Relaxed structures from a DFT study of As on Si's site at the antiphase boundary on (110) in SiC (F-43m)

They can include metastable forms and reference structures, such as a clean host or a free molecule. Learned potentials proposed many of the starting structures, and made any amorphous part.

A guest at one site (AsC176Si175, charge +1), relaxed in r2SCAN:
352
Lattice="6.1609 -8.7129 0 6.1609 8.7129 0 0 0 34.0665" pbc="T T T"
Si 4.62 -6.33 0.664
Si 7.701 -6.329 0.662
C 6.161 -5.241 0.678
Si 1.54 -1.974 0.664
Si 4.621 -1.973 0.664
Si 7.701 -1.972 0.664
Si 10.781 -1.973 0.664
C 3.08 -0.884 0.677
C 6.161 -0.884 0.678
C 9.241 -0.884 0.678
Si 4.622 2.383 0.664
Si 7.701 2.383 0.665
C 3.08 3.472 0.678
C 6.161 3.472 0.678
C 9.241 3.473 0.678
C 6.161 7.829 0.677
Si 6.158 -8.506 2.212
Si 3.08 -4.15 2.214
Si 6.161 -4.147 2.212
Si 9.241 -4.147 2.212
C 4.621 -3.062 2.205
C 7.701 -3.061 2.205
Si 3.083 0.206 2.212
Si 6.162 0.208 2.215
Si 9.24 0.208 2.215
C 1.54 1.293 2.206
C 4.621 1.295 2.206
C 7.701 1.295 2.205
C 10.782 1.295 2.206
Si 6.161 4.563 2.214
C 4.621 5.651 2.205
C 7.701 5.651 2.204
Si 4.617 -6.329 3.731
Si 7.701 -6.32 3.716
Si 1.54 -1.978 3.731
Si 4.624 -1.975 3.731
Si 7.701 -1.971 3.73
Si 10.779 -1.975 3.73
Si 4.624 2.383 3.731
Si 7.701 2.383 3.733
C 6.161 -5.243 3.777
C 3.081 -0.889 3.771
C 6.161 -0.886 3.775
C 9.241 -0.886 3.775
C 3.08 3.47 3.777
C 6.161 3.471 3.775
C 9.241 3.471 3.775
C 6.161 7.824 3.771
C 1.54 1.266 5.227
Si 6.139 -8.524 5.316
Si 3.078 -4.147 5.321
Si 6.159 -4.131 5.307
Si 9.244 -4.131 5.307
C 4.619 -3.063 5.254
C 7.701 -3.063 5.254
Si 3.102 0.189 5.316
Si 6.166 0.208 5.323
Si 9.237 0.208 5.323
C 4.621 1.293 5.253
C 7.701 1.294 5.253
C 10.782 1.293 5.253
Si 6.163 4.566 5.321
C 4.622 5.65 5.254
C 7.701 5.649 5.251
Si 4.593 -6.351 6.779
As 7.702 -6.373 6.813
Si 1.54 -1.989 6.775
Si 4.624 -1.983 6.778
Si 7.701 -1.978 6.777
Si 10.779 -1.983 6.778
Si 4.649 2.362 6.779
Si 7.701 2.372 6.778
C 6.127 -5.221 6.922
C 3.079 -0.889 6.906
C 6.161 -0.888 6.908
C 9.242 -0.888 6.908
C 3.115 3.492 6.921
C 6.164 3.474 6.909
C 9.238 3.474 6.909
C 6.163 7.823 6.906
C 6.159 -4.553 8.395
C 3.081 -0.195 8.386
C 6.162 -0.202 8.395
C 9.24 -0.202 8.395
C 3.082 4.16 8.395
C 6.162 4.156 8.396
C 9.24 4.156 8.396
C 6.16 8.518 8.386
Si 4.612 -3.458 8.528
Si 7.701 -3.45 8.528
Si 4.63 0.895 8.532
Si 7.701 0.895 8.528
Si 10.772 0.895 8.532
Si 4.63 5.255 8.528
Si 7.701 5.25 8.528
Si 1.54 0.836 8.597
Si 6.15 -5.653 9.984
C 4.622 -2.38 10.049
Si 3.083 -1.305 9.99
Si 6.163 -1.297 9.982
Si 9.24 -1.297 9.982
C 1.54 1.978 10.041
Si 3.092 3.06 9.984
Si 6.165 3.058 9.982
Si 9.238 3.058 9.982
C 4.619 6.333 10.049
C 7.701 6.332 10.05
Si 6.159 7.408 9.99
C 7.701 -2.381 10.051
C 4.623 1.974 10.051
C 7.701 1.974 10.05
C 10.779 1.974 10.051
C 6.161 -4.56 11.526
C 3.081 -0.202 11.528
C 6.161 -0.203 11.528
C 9.241 -0.203 11.528
C 3.08 4.153 11.526
C 6.161 4.154 11.527
C 9.241 4.154 11.527
C 6.161 8.511 11.528
Si 4.619 -3.472 11.57
Si 7.701 -3.472 11.57
Si 1.54 0.882 11.577
Si 4.624 0.884 11.572
Si 7.701 0.884 11.57
Si 10.779 0.884 11.572
Si 4.622 5.241 11.57
Si 7.701 5.239 11.571
Si 6.159 -5.652 13.087
C 4.621 -2.384 13.096
C 7.701 -2.385 13.096
Si 3.081 -1.298 13.089
Si 6.161 -1.296 13.087
Si 9.241 -1.296 13.087
C 1.54 1.975 13.094
C 4.621 1.973 13.097
C 7.701 1.972 13.097
C 10.781 1.973 13.097
Si 3.082 3.061 13.087
Si 6.162 3.06 13.087
Si 9.24 3.06 13.087
C 4.62 6.329 13.096
C 7.701 6.329 13.097
Si 6.161 7.415 13.089
C 6.161 -4.561 14.623
Si 4.62 -3.473 14.637
Si 7.701 -3.472 14.637
C 3.081 -0.205 14.624
C 6.161 -0.205 14.624
C 9.241 -0.205 14.624
Si 1.54 0.884 14.637
Si 4.621 0.884 14.637
Si 7.701 0.884 14.637
Si 10.781 0.884 14.637
C 3.081 4.151 14.623
C 6.161 4.151 14.624
C 9.241 4.151 14.624
Si 4.621 5.24 14.637
Si 7.701 5.24 14.637
C 6.161 8.508 14.624
Si 6.161 -5.652 16.173
C 4.621 -2.384 16.168
C 7.701 -2.384 16.168
Si 3.08 -1.296 16.174
Si 6.161 -1.296 16.173
Si 9.241 -1.296 16.173
C 1.54 1.973 16.167
C 4.621 1.972 16.168
C 7.701 1.972 16.168
C 10.781 1.972 16.168
Si 3.081 3.061 16.173
Si 6.161 3.06 16.174
Si 9.241 3.06 16.174
C 4.621 6.329 16.168
C 7.701 6.329 16.168
Si 6.161 7.417 16.174
C 6.161 -4.562 17.712
Si 4.621 -3.473 17.709
Si 7.701 -3.473 17.709
C 3.08 -0.206 17.712
C 6.161 -0.206 17.712
C 9.241 -0.206 17.712
Si 1.54 0.883 17.709
Si 4.621 0.883 17.71
Si 7.701 0.883 17.71
Si 10.781 0.883 17.71
C 3.08 4.151 17.712
C 6.161 4.151 17.712
C 9.241 4.151 17.712
Si 4.621 5.24 17.709
Si 7.701 5.24 17.71
C 6.161 8.507 17.712
C 4.621 -2.385 19.239
C 7.701 -2.385 19.239
C 1.54 1.972 19.239
C 4.621 1.972 19.239
C 7.701 1.972 19.24
C 10.781 1.972 19.239
C 4.621 6.328 19.239
C 7.701 6.328 19.24
Si 6.161 -5.654 19.259
Si 3.08 -1.297 19.259
Si 6.161 -1.297 19.259
Si 9.241 -1.297 19.259
Si 3.08 3.059 19.259
Si 6.161 3.059 19.26
Si 9.241 3.059 19.259
Si 6.161 7.415 19.259
C 6.161 -4.561 20.808
Si 4.621 -3.474 20.775
Si 7.701 -3.474 20.775
C 3.08 -0.204 20.808
C 6.161 -0.204 20.808
C 9.241 -0.204 20.808
Si 1.54 0.882 20.775
Si 4.621 0.882 20.775
Si 7.701 0.882 20.775
Si 10.781 0.882 20.775
C 3.08 4.152 20.808
C 6.161 4.152 20.808
C 9.241 4.152 20.808
Si 4.621 5.239 20.775
Si 7.701 5.239 20.775
C 6.161 8.509 20.808
C 4.621 -2.382 22.286
C 7.701 -2.382 22.286
C 1.54 1.974 22.286
C 4.621 1.974 22.286
C 7.701 1.974 22.286
C 10.781 1.974 22.286
C 4.621 6.331 22.286
C 7.701 6.331 22.286
Si 6.161 -5.657 22.362
Si 3.08 -1.301 22.362
Si 6.161 -1.301 22.362
Si 9.241 -1.301 22.362
Si 3.08 3.055 22.362
Si 6.161 3.055 22.362
Si 9.241 3.055 22.362
Si 6.161 7.412 22.362
Si 4.621 -3.464 23.811
Si 7.701 -3.464 23.811
Si 1.54 0.893 23.811
Si 4.621 0.892 23.811
Si 7.701 0.892 23.811
Si 10.781 0.892 23.811
Si 4.621 5.249 23.811
Si 7.701 5.249 23.811
C 6.161 -4.557 23.941
C 3.08 -0.201 23.941
C 6.161 -0.201 23.941
C 9.241 -0.201 23.941
C 3.08 4.156 23.941
C 6.161 4.156 23.941
C 9.241 4.156 23.941
C 6.161 8.512 23.941
C 6.161 -5.244 25.427
C 3.08 -0.888 25.427
C 6.161 -0.888 25.427
C 9.241 -0.888 25.427
C 3.08 3.469 25.427
C 6.161 3.469 25.427
C 9.241 3.469 25.427
C 6.161 7.825 25.427
Si 4.621 -6.338 25.556
Si 7.701 -6.338 25.556
Si 1.54 -1.981 25.556
Si 4.621 -1.981 25.556
Si 7.701 -1.981 25.556
Si 10.782 -1.981 25.556
Si 4.621 2.375 25.556
Si 7.701 2.375 25.556
Si 6.161 -8.5 27.005
Si 3.08 -4.144 27.005
Si 6.161 -4.144 27.005
Si 9.241 -4.144 27.005
Si 3.08 0.212 27.005
Si 6.161 0.212 27.005
Si 9.241 0.212 27.005
Si 6.161 4.569 27.005
C 4.621 -3.063 27.082
C 7.701 -3.063 27.082
C 1.54 1.294 27.082
C 4.621 1.294 27.082
C 7.701 1.294 27.082
C 10.782 1.294 27.082
C 4.621 5.65 27.082
C 7.701 5.65 27.082
Si 4.621 -6.327 28.593
Si 7.701 -6.327 28.593
C 6.161 -5.241 28.56
Si 1.54 -1.971 28.592
Si 4.621 -1.971 28.592
Si 7.701 -1.971 28.592
Si 10.782 -1.971 28.592
C 3.08 -0.884 28.56
C 6.161 -0.884 28.56
C 9.241 -0.884 28.56
Si 4.621 2.385 28.593
Si 7.701 2.385 28.592
C 3.08 3.472 28.56
C 6.161 3.472 28.56
C 9.241 3.472 28.56
C 6.161 7.828 28.56
Si 6.161 -8.504 30.108
Si 3.08 -4.148 30.108
Si 6.161 -4.148 30.108
Si 9.241 -4.148 30.108
C 4.621 -3.06 30.129
C 7.701 -3.06 30.129
Si 3.08 0.209 30.108
Si 6.161 0.209 30.108
Si 9.241 0.209 30.108
C 1.54 1.296 30.129
C 4.621 1.296 30.129
C 7.701 1.296 30.129
C 10.782 1.296 30.129
Si 6.161 4.565 30.108
C 4.621 5.652 30.129
C 7.701 5.652 30.128
Si 4.62 -6.329 31.658
Si 7.701 -6.329 31.658
C 6.161 -5.24 31.656
Si 1.54 -1.972 31.658
Si 4.621 -1.972 31.658
Si 7.701 -1.972 31.658
Si 10.781 -1.972 31.658
C 3.08 -0.883 31.656
C 6.161 -0.883 31.656
C 9.241 -0.883 31.656
Si 4.621 2.384 31.658
Si 7.701 2.384 31.658
C 3.08 3.473 31.656
C 6.161 3.473 31.656
C 9.241 3.473 31.656
C 6.161 7.83 31.656
Si 6.16 -8.506 33.194
Si 3.08 -4.15 33.194
Si 6.161 -4.149 33.194
Si 9.241 -4.149 33.194
C 4.621 -3.061 33.2
C 7.701 -3.061 33.2
Si 3.081 0.207 33.194
Si 6.161 0.207 33.194
Si 9.241 0.207 33.194
C 1.54 1.295 33.201
C 4.621 1.295 33.2
C 7.701 1.295 33.2
C 10.782 1.295 33.2
Si 6.161 4.563 33.194
C 4.621 5.652 33.2
C 7.701 5.652 33.2

A guest at one site (AsC176Si175, charge +1), relaxed in r2SCAN:
352
Lattice="6.1609 -8.7129 0 6.1609 8.7129 0 0 0 34.0665" pbc="T T T"
Si 4.619 -6.324 0.658
Si 7.702 -6.324 0.658
C 6.16 -5.238 0.675
Si 1.542 -1.972 0.661
Si 4.621 -1.971 0.663
Si 7.7 -1.971 0.663
Si 10.779 -1.972 0.661
C 3.08 -0.882 0.677
C 6.16 -0.882 0.677
C 9.241 -0.882 0.677
Si 4.621 2.384 0.664
Si 7.7 2.384 0.664
C 3.081 3.475 0.676
C 6.16 3.474 0.678
C 9.24 3.475 0.676
C 6.16 7.829 0.674
Si 6.16 -8.49 2.188
Si 3.082 -4.148 2.212
Si 6.16 -4.144 2.21
Si 9.239 -4.148 2.212
C 4.62 -3.059 2.204
C 7.701 -3.059 2.204
Si 3.084 0.209 2.213
Si 6.16 0.208 2.216
Si 9.237 0.209 2.213
C 1.541 1.298 2.203
C 4.62 1.297 2.205
C 7.7 1.297 2.205
C 10.78 1.298 2.203
Si 6.16 4.561 2.216
C 4.621 5.653 2.203
C 7.699 5.653 2.203
Si 4.617 -6.309 3.713
Si 7.704 -6.309 3.713
Si 1.562 -1.989 3.733
Si 4.625 -1.974 3.735
Si 7.696 -1.974 3.735
Si 10.759 -1.989 3.733
Si 4.623 2.383 3.734
Si 7.698 2.383 3.734
C 6.16 7.809 3.741
C 6.16 -5.239 3.772
C 3.081 -0.884 3.775
C 6.16 -0.883 3.775
C 9.24 -0.884 3.775
C 3.083 3.473 3.775
C 6.16 3.472 3.775
C 9.238 3.474 3.775
As 6.16 -8.503 5.333
Si 3.083 -4.147 5.327
Si 6.16 -4.142 5.326
Si 9.237 -4.147 5.327
C 4.62 -3.063 5.253
C 7.701 -3.063 5.253
Si 3.108 0.199 5.328
Si 6.16 0.209 5.328
Si 9.213 0.199 5.328
C 1.575 1.321 5.252
C 4.623 1.297 5.254
C 7.698 1.297 5.254
C 10.746 1.321 5.252
Si 6.16 4.561 5.328
C 4.62 5.649 5.254
C 7.701 5.649 5.254
Si 4.614 -6.321 6.804
Si 7.707 -6.321 6.804
Si 1.566 -2.007 6.789
Si 4.626 -1.986 6.782
Si 7.696 -1.986 6.782
Si 10.755 -2.007 6.789
Si 4.623 2.373 6.784
Si 7.698 2.373 6.784
C 6.161 -5.242 6.907
C 3.081 -0.888 6.91
C 6.161 -0.887 6.909
C 9.24 -0.888 6.91
C 3.085 3.472 6.909
C 6.161 3.469 6.91
C 9.236 3.472 6.909
C 6.161 7.776 6.962
C 6.161 -4.556 8.397
C 3.082 -0.202 8.395
C 6.161 -0.202 8.396
C 9.239 -0.202 8.395
C 3.08 4.155 8.398
C 6.161 4.153 8.398
C 9.242 4.155 8.398
C 6.161 8.512 8.394
Si 4.62 -3.462 8.534
Si 7.701 -3.462 8.534
Si 1.548 0.891 8.536
Si 4.623 0.892 8.532
Si 7.698 0.892 8.532
Si 10.774 0.891 8.536
Si 4.621 5.24 8.543
Si 7.7 5.24 8.543
Si 6.161 -5.656 9.984
Si 3.083 -1.302 9.985
Si 6.161 -1.3 9.984
Si 9.239 -1.301 9.985
Si 3.081 3.054 9.985
Si 6.161 3.052 9.986
Si 9.241 3.054 9.985
Si 6.161 7.407 9.991
C 4.621 -2.383 10.052
C 7.701 -2.383 10.052
C 1.539 1.972 10.051
C 4.62 1.972 10.052
C 7.702 1.972 10.052
C 10.783 1.972 10.051
C 4.62 6.33 10.052
C 7.701 6.33 10.052
C 6.161 -4.562 11.529
C 3.08 -0.205 11.529
C 6.161 -0.205 11.529
C 9.241 -0.205 11.529
C 3.08 4.151 11.529
C 6.161 4.151 11.529
C 9.242 4.151 11.529
C 6.161 8.508 11.528
Si 4.621 -3.475 11.571
Si 7.701 -3.475 11.571
Si 1.541 0.881 11.572
Si 4.621 0.881 11.572
Si 7.701 0.881 11.572
Si 10.781 0.881 11.572
Si 4.62 5.237 11.573
Si 7.701 5.237 11.573
Si 6.161 -5.655 13.087
C 4.621 -2.386 13.098
C 7.701 -2.386 13.098
Si 3.081 -1.299 13.088
Si 6.161 -1.298 13.087
Si 9.241 -1.299 13.088
C 1.54 1.97 13.097
C 4.621 1.97 13.098
C 7.701 1.97 13.098
C 10.782 1.97 13.097
Si 3.081 3.058 13.088
Si 6.161 3.058 13.088
Si 9.241 3.058 13.088
C 4.621 6.327 13.098
C 7.701 6.327 13.098
Si 6.161 7.413 13.088
C 6.161 -4.563 14.625
Si 4.621 -3.474 14.637
Si 7.701 -3.474 14.637
C 3.081 -0.207 14.625
C 6.161 -0.207 14.625
C 9.241 -0.207 14.625
Si 1.54 0.882 14.637
Si 4.621 0.882 14.637
Si 7.701 0.882 14.637
Si 10.781 0.882 14.637
C 3.08 4.149 14.625
C 6.161 4.149 14.625
C 9.242 4.149 14.625
Si 4.621 5.238 14.638
Si 7.701 5.238 14.638
C 6.161 8.506 14.625
Si 6.161 -5.654 16.173
C 4.621 -2.386 16.169
C 7.701 -2.386 16.169
Si 3.081 -1.298 16.173
Si 6.161 -1.298 16.173
Si 9.241 -1.298 16.173
C 1.54 1.971 16.169
C 4.621 1.971 16.169
C 7.701 1.971 16.169
C 10.782 1.971 16.169
Si 3.081 3.059 16.173
Si 6.161 3.059 16.173
Si 9.241 3.059 16.173
C 4.621 6.327 16.169
C 7.701 6.327 16.169
Si 6.161 7.415 16.173
C 6.161 -4.563 17.713
Si 4.621 -3.474 17.709
Si 7.701 -3.474 17.709
C 3.081 -0.207 17.713
C 6.161 -0.207 17.713
C 9.241 -0.207 17.713
Si 1.54 0.882 17.709
Si 4.621 0.882 17.709
Si 7.701 0.882 17.709
Si 10.782 0.882 17.709
C 3.081 4.15 17.713
C 6.161 4.15 17.713
C 9.241 4.15 17.713
Si 4.621 5.239 17.709
Si 7.701 5.239 17.709
C 6.161 8.506 17.713
C 4.621 -2.386 19.24
C 7.701 -2.386 19.24
C 1.54 1.971 19.24
C 4.621 1.971 19.24
C 7.701 1.971 19.24
C 10.782 1.971 19.24
C 4.621 6.327 19.24
C 7.701 6.327 19.24
Si 6.161 -5.655 19.259
Si 3.081 -1.298 19.259
Si 6.161 -1.298 19.259
Si 9.241 -1.298 19.259
Si 3.081 3.058 19.259
Si 6.161 3.058 19.259
Si 9.241 3.058 19.259
Si 6.161 7.415 19.259
C 6.161 -4.561 20.809
Si 4.621 -3.475 20.774
Si 7.701 -3.475 20.774
C 3.08 -0.205 20.809
C 6.161 -0.205 20.809
C 9.241 -0.205 20.809
Si 1.54 0.882 20.774
Si 4.621 0.882 20.774
Si 7.701 0.882 20.774
Si 10.782 0.882 20.774
C 3.08 4.152 20.809
C 6.161 4.152 20.809
C 9.241 4.152 20.809
Si 4.621 5.238 20.774
Si 7.701 5.238 20.774
C 6.161 8.508 20.809
C 4.621 -2.382 22.286
C 7.701 -2.382 22.286
C 1.54 1.974 22.286
C 4.621 1.974 22.286
C 7.701 1.974 22.286
C 10.782 1.974 22.286
C 4.621 6.33 22.286
C 7.701 6.33 22.286
Si 6.161 -5.658 22.361
Si 3.08 -1.301 22.361
Si 6.161 -1.301 22.361
Si 9.241 -1.301 22.361
Si 3.08 3.055 22.361
Si 6.161 3.055 22.361
Si 9.241 3.055 22.361
Si 6.161 7.412 22.361
Si 4.621 -3.464 23.81
Si 7.701 -3.464 23.81
Si 1.54 0.893 23.81
Si 4.621 0.893 23.81
Si 7.701 0.893 23.81
Si 10.782 0.893 23.81
Si 4.621 5.249 23.81
Si 7.701 5.249 23.81
C 6.161 -4.557 23.941
C 3.08 -0.2 23.941
C 6.161 -0.2 23.941
C 9.241 -0.2 23.941
C 3.08 4.156 23.941
C 6.161 4.156 23.941
C 9.241 4.156 23.941
C 6.161 8.512 23.941
C 6.161 -5.244 25.427
C 3.08 -0.887 25.427
C 6.161 -0.887 25.427
C 9.241 -0.887 25.427
C 3.08 3.469 25.427
C 6.161 3.469 25.427
C 9.241 3.469 25.427
C 6.161 7.826 25.427
Si 4.62 -6.337 25.555
Si 7.701 -6.337 25.555
Si 1.54 -1.981 25.555
Si 4.621 -1.981 25.555
Si 7.701 -1.981 25.555
Si 10.781 -1.981 25.555
Si 4.621 2.376 25.555
Si 7.701 2.376 25.555
Si 6.161 -8.5 27.004
Si 3.08 -4.143 27.004
Si 6.161 -4.143 27.004
Si 9.241 -4.143 27.004
Si 3.08 0.213 27.004
Si 6.161 0.213 27.004
Si 9.241 0.213 27.004
Si 6.161 4.57 27.004
C 4.62 -3.062 27.082
C 7.701 -3.062 27.082
C 1.54 1.294 27.081
C 4.62 1.294 27.082
C 7.701 1.294 27.082
C 10.781 1.294 27.081
C 4.62 5.651 27.082
C 7.701 5.651 27.082
Si 4.62 -6.326 28.59
Si 7.701 -6.326 28.59
C 6.161 -5.24 28.559
Si 1.54 -1.97 28.591
Si 4.62 -1.97 28.591
Si 7.701 -1.97 28.591
Si 10.781 -1.97 28.591
C 3.08 -0.883 28.559
C 6.161 -0.883 28.559
C 9.241 -0.883 28.559
Si 4.62 2.387 28.591
Si 7.701 2.387 28.591
C 3.08 3.473 28.559
C 6.161 3.473 28.559
C 9.241 3.473 28.559
C 6.161 7.83 28.559
Si 6.161 -8.503 30.105
Si 3.08 -4.146 30.106
Si 6.161 -4.146 30.105
Si 9.241 -4.146 30.106
C 4.62 -3.059 30.128
C 7.701 -3.059 30.128
Si 3.08 0.21 30.106
Si 6.161 0.21 30.106
Si 9.241 0.21 30.106
C 1.54 1.297 30.128
C 4.62 1.297 30.128
C 7.701 1.297 30.128
C 10.781 1.297 30.128
Si 6.161 4.566 30.106
C 4.62 5.654 30.128
C 7.701 5.654 30.128
Si 4.62 -6.326 31.655
Si 7.701 -6.326 31.655
C 6.161 -5.238 31.655
Si 1.54 -1.971 31.656
Si 4.62 -1.97 31.656
Si 7.701 -1.97 31.656
Si 10.781 -1.971 31.656
C 3.08 -0.882 31.655
C 6.161 -0.881 31.655
C 9.241 -0.882 31.655
Si 4.62 2.386 31.656
Si 7.701 2.386 31.656
C 3.08 3.475 31.655
C 6.161 3.475 31.656
C 9.241 3.475 31.655
C 6.161 7.831 31.655
Si 6.16 -8.503 33.188
Si 3.08 -4.147 33.192
Si 6.16 -4.146 33.191
Si 9.241 -4.147 33.192
C 4.62 -3.059 33.199
C 7.701 -3.059 33.199
Si 3.081 0.209 33.192
Si 6.16 0.208 33.193
Si 9.24 0.209 33.192
C 1.54 1.297 33.198
C 4.62 1.297 33.2
C 7.701 1.297 33.2
C 10.781 1.297 33.198
Si 6.16 4.565 33.193
C 4.62 5.654 33.199
C 7.701 5.654 33.199
